Relaxed crystal structures

NaAgGa2O4 (I-4), relaxed in r2SCAN+rVV10:
{"group": "I-4", "cell": {"a": 5.102, "c": 8.035}, "sites": [["Na", "2a", 0, 0, 0], ["Ag", "2c", 0, 0.5, 0.25], ["Ga", "2b", 0, 0, 0.5], ["Ga", "2d", 0, 0.5, 0.75], ["O", "8g", 0.1711, 0.2538, 0.6224]]}

GaP (P63mc), relaxed in r2SCAN+rVV10:
{"group": "P6_3mc", "cell": {"a": 3.838, "c": 12.592}, "sites": [["Ga", "2a", 0, 0, 0], ["P", "2a", 0, 0, 0.1866], ["Ga", "2b", "1/3", "2/3", 0.2495], ["P", "2b", "1/3", "2/3", 0.4373]]}

MgGa2ZrN4 (P-3m1), relaxed in r2SCAN+rVV10:
{"group": "P-3m1", "cell": {"a": 3.191, "c": 10.47}, "sites": [["Zr", "1a", 0, 0, 0], ["Mg", "1b", 0, 0, 0.5], ["N", "2d", "1/3", "2/3", 0.1104], ["Ga", "2d", "1/3", "2/3", 0.286], ["N", "2d", "2/3", "1/3", 0.3703]]}

GaSi6P (I-4), relaxed in r2SCAN+rVV10:
{"group": "I-4", "cell": {"a": 5.433, "c": 10.828}, "sites": [["P", "2a", 0, 0, 0], ["Si", "2b", 0, 0, 0.5], ["Ga", "2c", 0, 0.5, 0.25], ["Si", "2d", 0, 0.5, 0.75], ["Si", "8g", 0.2485, 0.2436, 0.1252]]}

GaSi4P (P3m1), relaxed in r2SCAN+rVV10:
{"group": "P3m1", "cell": {"a": 3.844, "c": 9.422}, "sites": [["Ga", "1a", 0, 0, 0], ["Si", "1a", 0, 0, 0.2555], ["Si", "1b", "1/3", "2/3", 0.3384], ["Si", "1b", "1/3", "2/3", 0.5883], ["Si", "1c", "2/3", "1/3", 0.6708], ["P", "1c", "2/3", "1/3", 0.9109]]}

InGaAl2P4 (I-42m), relaxed in r2SCAN+rVV10:
{"group": "I-42m", "cell": {"a": 5.572, "c": 11.067}, "sites": [["In", "2a", 0, 0, 0], ["Ga", "2b", 0, 0, 0.5], ["Al", "4d", 0, 0.5, 0.25], ["P", "8i", 0.2638, 0.2638, 0.1306]]}

BeGa2SiP4 (I-42m), relaxed in r2SCAN+rVV10:
{"group": "I-42m", "cell": {"a": 5.27, "c": 10.54}, "sites": [["Si", "2a", 0, 0, 0], ["Be", "2b", 0, 0, 0.5], ["Ga", "4d", 0, 0.5, 0.25], ["P", "8i", 0.2554, 0.2554, 0.1165]]}
